Relaxed structures from a DFT study of Ga on Ru's site at the coherent twin boundary on (10-11) in Ru (P63/mmc)

They can include metastable forms and reference structures, such as a clean host or a free molecule. Learned potentials proposed many of the starting structures, and made any amorphous part.

A guest at one site (GaRu251), relaxed in r2SCAN:
252
Lattice="0 -9.7272 0 9.465 4.8636 0 0 0 37.0777" pbc="T T T"
Ru -0.001 -4.649 0.804
Ru 2.704 -4.606 0.82
Ru 5.409 -4.649 0.804
Ru 8.111 -4.65 0.802
Ru 1.351 0.189 0.791
Ru 4.058 0.189 0.791
Ru 6.763 0.214 0.802
Ga 2.704 -7.262 1.143
Ru 1.347 -2.402 1.146
Ru 4.061 -2.402 1.146
Ru 6.776 -2.405 1.146
Ru 9.444 -2.399 1.137
Ru 5.429 2.465 1.137
Ru 8.098 2.459 1.146
Ru -0.001 -0.919 2.847
Ru 5.409 -0.919 2.847
Ru 6.762 -5.767 2.855
Ru 1.351 -5.743 2.872
Ru 4.058 -5.743 2.872
Ru 2.704 -0.904 2.854
Ru 8.111 -0.903 2.855
Ru 1.35 -8.4 3.223
Ru 2.704 -3.536 3.195
Ru 5.413 -3.522 3.204
Ru 8.117 -3.527 3.198
Ru 4.059 1.328 3.223
Ru 6.756 1.337 3.198
Ru 9.461 1.342 3.204
Ru 2.704 -6.902 4.921
Ru 5.41 -6.903 4.924
Ru 1.352 -2.041 4.923
Ru 4.056 -2.041 4.923
Ru 6.76 -2.037 4.924
Ru 9.464 -2.039 4.924
Ru 8.114 2.826 4.924
Ru 0.008 -9.511 5.229
Ru 1.349 -4.651 5.249
Ru 4.06 -4.651 5.249
Ru 6.761 -4.659 5.243
Ru 2.704 0.196 5.236
Ru 5.401 0.216 5.229
Ru 8.113 0.205 5.243
Ru 1.352 -8.027 6.945
Ru -0.001 -3.168 6.942
Ru 2.704 -3.176 6.938
Ru 5.409 -3.168 6.942
Ru 8.113 -3.168 6.94
Ru 4.056 1.7 6.945
Ru 6.761 1.695 6.94
Ru 2.704 -5.758 7.325
Ru 5.41 -5.746 7.332
Ru 1.351 -0.876 7.336
Ru 4.058 -0.876 7.336
Ru 6.761 -0.881 7.334
Ru 9.463 -0.882 7.332
Ru 8.112 3.983 7.334
Ru 0.001 -9.181 9.217
Ru 1.352 -6.94 9.221
Ru 4.056 -6.94 9.221
Ru 1.352 -4.316 9.221
Ru 4.056 -4.316 9.221
Ru 6.76 -4.317 9.218
Ru 0 -2.076 9.217
Ru 2.704 -2.077 9.215
Ru 5.409 -2.076 9.217
Ru 8.113 -2.078 9.218
Ru 2.704 0.545 9.215
Ru 5.408 0.546 9.217
Ru 8.113 0.547 9.218
Ru 6.761 2.785 9.218
Ru 0 -5.747 11.105
Ru 2.704 -5.746 11.103
Ru 5.409 -5.747 11.105
Ru 1.353 -0.884 11.105
Ru 4.056 -0.884 11.105
Ru 6.761 -0.884 11.105
Ru 8.113 3.979 11.105
Ru 1.352 -8.033 11.496
Ru 0.001 -3.169 11.494
Ru 2.704 -3.168 11.494
Ru 5.408 -3.169 11.494
Ru 8.113 -3.169 11.495
Ru 4.057 1.694 11.496
Ru 6.761 1.694 11.495
Ru 0 -9.523 13.194
Ru 1.352 -4.66 13.195
Ru 4.056 -4.66 13.195
Ru 6.76 -4.66 13.194
Ru 2.704 0.204 13.193
Ru 5.409 0.204 13.194
Ru 8.113 0.203 13.194
Ru 0 -6.907 13.515
Ru 2.704 -6.906 13.514
Ru 5.408 -6.907 13.515
Ru 1.352 -2.043 13.515
Ru 4.057 -2.043 13.515
Ru 6.761 -2.043 13.515
Ru 8.113 2.821 13.515
Ru 1.352 -8.392 15.236
Ru 0 -3.529 15.235
Ru 2.704 -3.529 15.235
Ru 5.408 -3.529 15.235
Ru 8.113 -3.529 15.235
Ru 4.057 1.335 15.236
Ru 6.761 1.335 15.235
Ru 1.352 -5.771 15.582
Ru 4.057 -5.771 15.582
Ru 6.761 -5.771 15.582
Ru 0 -0.907 15.581
Ru 2.704 -0.907 15.581
Ru 5.408 -0.907 15.581
Ru 8.113 -0.907 15.582
Ru 0 -7.266 17.289
Ru 2.704 -7.266 17.288
Ru 1.352 -2.403 17.289
Ru 4.057 -2.403 17.289
Ru 6.761 -2.402 17.289
Ru 5.408 2.461 17.289
Ru 8.113 2.461 17.289
Ru 0 -4.647 17.63
Ru 2.704 -4.647 17.63
Ru 5.409 -4.647 17.63
Ru 8.113 -4.647 17.63
Ru 1.352 0.217 17.63
Ru 4.056 0.217 17.63
Ru 6.761 0.216 17.63
Ru 1.352 -6.138 19.343
Ru 4.057 -6.138 19.343
Ru 6.761 -6.138 19.343
Ru 0 -1.274 19.343
Ru 2.704 -1.274 19.343
Ru 5.408 -1.274 19.343
Ru 8.113 -1.274 19.343
Ru 0 -8.383 19.684
Ru 1.352 -3.518 19.684
Ru 4.056 -3.518 19.684
Ru 6.761 -3.519 19.684
Ru 2.704 1.345 19.684
Ru 5.408 1.345 19.684
Ru 8.113 1.345 19.684
Ru 0 -5.014 21.391
Ru 2.704 -5.013 21.391
Ru 5.409 -5.014 21.391
Ru 8.113 -5.014 21.391
Ru 1.352 -0.15 21.391
Ru 4.056 -0.15 21.391
Ru 6.761 -0.15 21.391
Ru 1.352 -7.256 21.738
Ru 4.056 -7.256 21.738
Ru 0 -2.393 21.737
Ru 2.704 -2.393 21.737
Ru 5.409 -2.393 21.737
Ru 8.113 -2.392 21.737
Ru 6.761 2.471 21.737
Ru 0 -8.742 23.458
Ru 1.352 -3.879 23.458
Ru 4.056 -3.879 23.458
Ru 6.761 -3.878 23.458
Ru 2.704 0.985 23.458
Ru 5.408 0.985 23.458
Ru 8.113 0.985 23.458
Ru 0 -6.125 23.779
Ru 2.704 -6.125 23.778
Ru 5.409 -6.125 23.779
Ru 1.352 -1.262 23.779
Ru 4.056 -1.262 23.779
Ru 6.761 -1.261 23.778
Ru 8.112 3.602 23.778
Ru 1.353 -7.615 25.478
Ru 4.056 -7.615 25.478
Ru -0.001 -2.752 25.477
Ru 2.704 -2.752 25.478
Ru 5.409 -2.752 25.477
Ru 8.113 -2.752 25.478
Ru 6.76 2.112 25.478
Ru 1.352 -5.037 25.868
Ru 4.056 -5.037 25.868
Ru 6.761 -5.037 25.868
Ru 0 -0.175 25.869
Ru 2.704 -0.174 25.868
Ru 5.408 -0.175 25.869
Ru 8.112 -0.174 25.868
Ru 1.352 -8.708 27.754
Ru -0.001 -6.468 27.756
Ru 2.704 -6.467 27.754
Ru 5.409 -6.468 27.756
Ru 0 -3.844 27.755
Ru 2.704 -3.844 27.754
Ru 5.408 -3.844 27.755
Ru 8.112 -3.844 27.754
Ru 1.353 -1.604 27.754
Ru 4.056 -1.604 27.754
Ru 6.761 -1.603 27.753
Ru 4.057 1.019 27.754
Ru 6.761 1.02 27.754
Ru 8.113 3.26 27.753
Ru 1.351 -5.039 29.64
Ru 4.057 -5.039 29.64
Ru 6.761 -5.039 29.64
Ru 0 -0.173 29.642
Ru 2.704 -0.176 29.64
Ru 5.408 -0.173 29.642
Ru 8.113 -0.176 29.64
Ru 1.351 -7.617 30.031
Ru 4.057 -7.617 30.031
Ru 0.001 -2.755 30.033
Ru 2.704 -2.755 30.032
Ru 5.408 -2.755 30.033
Ru 8.112 -2.751 30.03
Ru 6.762 2.112 30.03
Ru 2.704 -6.129 31.729
Ru 5.41 -6.126 31.733
Ru 1.352 -1.265 31.728
Ru 4.057 -1.265 31.728
Ru 6.761 -1.264 31.731
Ru 9.464 -1.263 31.733
Ru 8.112 3.599 31.731
Ru 1.352 -3.884 32.048
Ru 4.057 -3.884 32.048
Ru 6.76 -3.879 32.051
Ru 9.463 -3.882 32.051
Ru 2.704 0.989 32.053
Ru 5.41 0.982 32.051
Ru 8.114 0.984 32.051
Ru 1.352 -7.264 33.766
Ru 4.057 -7.264 33.766
Ru 0 -2.39 33.776
Ru 2.704 -2.394 33.77
Ru 5.409 -2.39 33.776
Ru 8.111 -2.395 33.77
Ru 6.762 2.468 33.77
Ru 0.012 -5.026 34.129
Ru 2.704 -5.007 34.127
Ru 5.397 -5.026 34.129
Ru 8.114 -5.013 34.117
Ru 1.346 -0.158 34.111
Ru 4.062 -0.158 34.111
Ru 6.76 -0.149 34.117
Ru 0.001 -8.385 35.827
Ru 1.351 -3.518 35.827
Ru 4.057 -3.518 35.827
Ru 6.762 -3.521 35.825
Ru 2.704 1.315 35.806
Ru 5.408 1.342 35.827
Ru 8.112 1.342 35.825
Ru 1.336 -6.136 36.152
Ru 4.073 -6.136 36.152
Ru 6.759 -6.141 36.165
Ru 2.704 -1.265 36.173
Ru 5.411 -1.28 36.163
Ru 8.115 -1.278 36.165
Ru 9.463 3.583 36.163

A guest at one site (GaRu251), relaxed in r2SCAN:
252
Lattice="0 -9.7272 0 9.465 4.8636 0 0 0 37.0777" pbc="T T T"
Ru 8.094 -4.652 0.812
Ru 2.709 -4.649 0.803
Ru 5.424 -4.645 0.803
Ga 1.352 0.213 0.805
Ru 4.076 0.212 0.812
Ru 6.745 0.218 0.803
Ru 9.46 0.215 0.803
Ru 1.352 -2.442 1.129
Ru 4.057 -2.402 1.147
Ru 6.76 -2.4 1.147
Ru 5.409 2.463 1.147
Ru 8.112 2.462 1.147
Ru 2.705 -7.24 1.159
Ru 9.464 -2.376 1.159
Ru 1.352 -5.78 2.847
Ru 4.059 -5.766 2.857
Ru 6.762 -5.769 2.855
Ru 2.721 -0.911 2.869
Ru 5.408 -0.905 2.855
Ru 8.111 -0.903 2.857
Ru 9.449 3.953 2.869
Ru 1.352 -8.362 3.221
Ru 0 -3.53 3.199
Ru 2.705 -3.53 3.199
Ru 5.41 -3.526 3.201
Ru 8.114 -3.528 3.2
Ru 4.055 1.335 3.2
Ru 6.76 1.337 3.201
Ru 2.71 -6.899 4.929
Ru 5.406 -6.908 4.923
Ru 1.352 -2.051 4.914
Ru 4.044 -2.031 4.91
Ru 6.764 -2.044 4.923
Ru 9.459 -2.035 4.929
Ru 8.125 2.832 4.91
Ru 0 -9.516 5.247
Ru 1.352 -4.66 5.244
Ru 4.057 -4.662 5.237
Ru 6.759 -4.659 5.243
Ru 2.704 0.211 5.247
Ru 5.41 0.205 5.243
Ru 8.112 0.201 5.237
Ru 1.352 -8.036 6.939
Ru -0.001 -3.164 6.944
Ru 2.705 -3.164 6.944
Ru 5.406 -3.17 6.941
Ru 8.111 -3.168 6.941
Ru 4.058 1.696 6.941
Ru 6.763 1.694 6.941
Ru 0 -5.743 7.334
Ru 2.704 -5.743 7.334
Ru 5.409 -5.746 7.331
Ru 1.352 -0.881 7.336
Ru 4.057 -0.885 7.329
Ru 6.76 -0.883 7.331
Ru 8.112 3.978 7.329
Ru 0.001 -9.18 9.219
Ru 1.352 -6.939 9.217
Ru 4.056 -6.941 9.218
Ru 1.352 -4.315 9.219
Ru 4.056 -4.316 9.214
Ru 6.76 -4.318 9.22
Ru 2.705 -2.076 9.219
Ru 5.41 -2.077 9.218
Ru 8.113 -2.077 9.218
Ru 2.704 0.548 9.219
Ru 5.409 0.546 9.22
Ru 8.113 0.548 9.214
Ru 6.759 2.787 9.218
Ru 9.464 2.788 9.219
Ru 0 -5.748 11.106
Ru 2.704 -5.748 11.106
Ru 5.409 -5.748 11.105
Ru 1.352 -0.883 11.104
Ru 4.057 -0.882 11.103
Ru 6.76 -0.884 11.105
Ru 8.112 3.982 11.103
Ru 1.352 -8.032 11.494
Ru 0 -3.169 11.495
Ru 2.704 -3.169 11.495
Ru 5.408 -3.17 11.495
Ru 8.112 -3.167 11.495
Ru 4.057 1.696 11.495
Ru 6.761 1.694 11.495
Ru 0 -9.523 13.194
Ru 1.352 -4.659 13.194
Ru 4.056 -4.659 13.193
Ru 6.76 -4.659 13.194
Ru 2.704 0.204 13.194
Ru 5.409 0.204 13.194
Ru 8.113 0.205 13.193
Ru 0 -6.906 13.514
Ru 2.704 -6.906 13.514
Ru 5.409 -6.906 13.515
Ru 1.352 -2.042 13.514
Ru 4.057 -2.042 13.514
Ru 6.761 -2.042 13.515
Ru 8.113 2.822 13.514
Ru 1.352 -8.392 15.235
Ru 0 -3.528 15.235
Ru 2.704 -3.528 15.235
Ru 5.409 -3.528 15.235
Ru 8.113 -3.528 15.235
Ru 4.056 1.336 15.235
Ru 6.76 1.335 15.235
Ru 1.352 -5.771 15.582
Ru 4.057 -5.77 15.581
Ru 6.761 -5.77 15.582
Ru 0 -0.907 15.582
Ru 2.704 -0.907 15.582
Ru 5.409 -0.907 15.582
Ru 8.113 -0.907 15.581
Ru 0 -7.266 17.289
Ru 2.704 -7.266 17.289
Ru 1.352 -2.402 17.288
Ru 4.056 -2.402 17.288
Ru 6.761 -2.402 17.288
Ru 5.409 2.461 17.288
Ru 8.113 2.462 17.288
Ru 0 -4.647 17.629
Ru 2.704 -4.647 17.629
Ru 5.408 -4.647 17.629
Ru 8.113 -4.647 17.63
Ru 1.352 0.217 17.63
Ru 4.056 0.217 17.63
Ru 6.761 0.217 17.629
Ru 1.352 -6.137 19.343
Ru 4.056 -6.137 19.343
Ru 6.761 -6.137 19.343
Ru 0 -1.274 19.343
Ru 2.704 -1.274 19.343
Ru 5.409 -1.274 19.343
Ru 8.113 -1.274 19.343
Ru 0 -8.382 19.684
Ru 1.352 -3.518 19.684
Ru 4.056 -3.518 19.684
Ru 6.761 -3.518 19.684
Ru 2.704 1.345 19.684
Ru 5.409 1.345 19.684
Ru 8.113 1.345 19.684
Ru 0 -5.014 21.391
Ru 2.704 -5.014 21.391
Ru 5.409 -5.014 21.391
Ru 8.113 -5.013 21.391
Ru 1.352 -0.15 21.391
Ru 6.761 -0.15 21.391
Ru 4.056 -0.15 21.391
Ru 1.352 -7.256 21.738
Ru 4.056 -7.256 21.737
Ru 0 -2.392 21.737
Ru 2.704 -2.392 21.737
Ru 5.409 -2.392 21.737
Ru 8.113 -2.392 21.737
Ru 6.761 2.471 21.737
Ru 0 -8.742 23.458
Ru 1.352 -3.878 23.458
Ru 4.056 -3.878 23.458
Ru 6.761 -3.878 23.458
Ru 2.704 0.985 23.458
Ru 5.409 0.985 23.458
Ru 8.113 0.985 23.458
Ru 0 -6.125 23.778
Ru 2.704 -6.125 23.778
Ru 5.408 -6.125 23.778
Ru 1.352 -1.261 23.779
Ru 4.057 -1.262 23.779
Ru 6.761 -1.261 23.778
Ru 8.113 3.602 23.779
Ru 1.352 -7.615 25.478
Ru 4.056 -7.616 25.478
Ru 0 -2.752 25.478
Ru 2.705 -2.752 25.478
Ru 5.409 -2.751 25.478
Ru 8.113 -2.752 25.478
Ru 6.761 2.112 25.478
Ru 1.352 -5.036 25.868
Ru 4.056 -5.038 25.869
Ru 6.76 -5.037 25.867
Ru 0 -0.174 25.868
Ru 2.704 -0.174 25.868
Ru 5.409 -0.174 25.867
Ru 8.113 -0.174 25.869
Ru 1.352 -8.707 27.755
Ru 2.705 -6.467 27.756
Ru 5.408 -6.467 27.754
Ru 0.001 -3.844 27.754
Ru 2.704 -3.844 27.754
Ru 5.408 -3.844 27.754
Ru 8.112 -3.845 27.755
Ru 1.352 -1.603 27.755
Ru 4.056 -1.605 27.752
Ru 6.761 -1.604 27.754
Ru 9.464 -1.604 27.756
Ru 4.057 1.019 27.755
Ru 6.761 1.02 27.754
Ru 8.113 3.259 27.752
Ru 1.352 -5.038 29.643
Ru 4.056 -5.04 29.642
Ru 6.76 -5.037 29.64
Ru 0.001 -0.175 29.639
Ru 2.704 -0.175 29.639
Ru 5.409 -0.174 29.64
Ru 8.113 -0.176 29.642
Ru 1.352 -7.615 30.032
Ru 4.056 -7.617 30.031
Ru 0 -2.753 30.031
Ru 2.704 -2.753 30.031
Ru 5.41 -2.754 30.031
Ru 8.113 -2.753 30.031
Ru 6.759 2.109 30.031
Ru 2.706 -6.131 31.727
Ru 5.408 -6.127 31.729
Ru 1.352 -1.257 31.735
Ru 4.058 -1.265 31.731
Ru 6.762 -1.264 31.729
Ru 9.463 -1.267 31.727
Ru 8.111 3.598 31.731
Ru -0.001 -8.749 32.048
Ru 4.057 -3.882 32.049
Ru 2.705 0.978 32.048
Ru 8.113 0.982 32.049
Ru 1.352 -3.874 32.054
Ru 6.761 -3.881 32.052
Ru 5.408 0.983 32.052
Ru 4.048 -7.269 33.784
Ru 1.352 -7.248 33.777
Ru 2.707 -2.4 33.764
Ru 5.408 -2.394 33.771
Ru 8.121 -2.406 33.784
Ru 6.762 2.47 33.771
Ru 9.462 2.464 33.764
Ru 0 -5.016 34.118
Ru 2.704 -5.016 34.118
Ru 5.408 -5.02 34.116
Ru 8.112 -5.018 34.116
Ru 1.352 -0.156 34.119
Ru 4.057 -0.154 34.116
Ru 6.761 -0.156 34.116
Ru 1.352 -3.513 35.833
Ru 4.06 -3.526 35.823
Ru 6.766 -3.522 35.828
Ru 9.461 -3.513 35.803
Ru 5.403 1.342 35.828
Ru 8.109 1.338 35.823
Ru 2.708 1.351 35.803
Ru 2.705 -1.305 36.15
Ru 9.464 3.559 36.15
Ru 1.352 -6.142 36.167
Ru 4.057 -6.127 36.173
Ru 6.758 -6.143 36.166
Ru 5.411 -1.28 36.166
Ru 8.112 -1.264 36.173
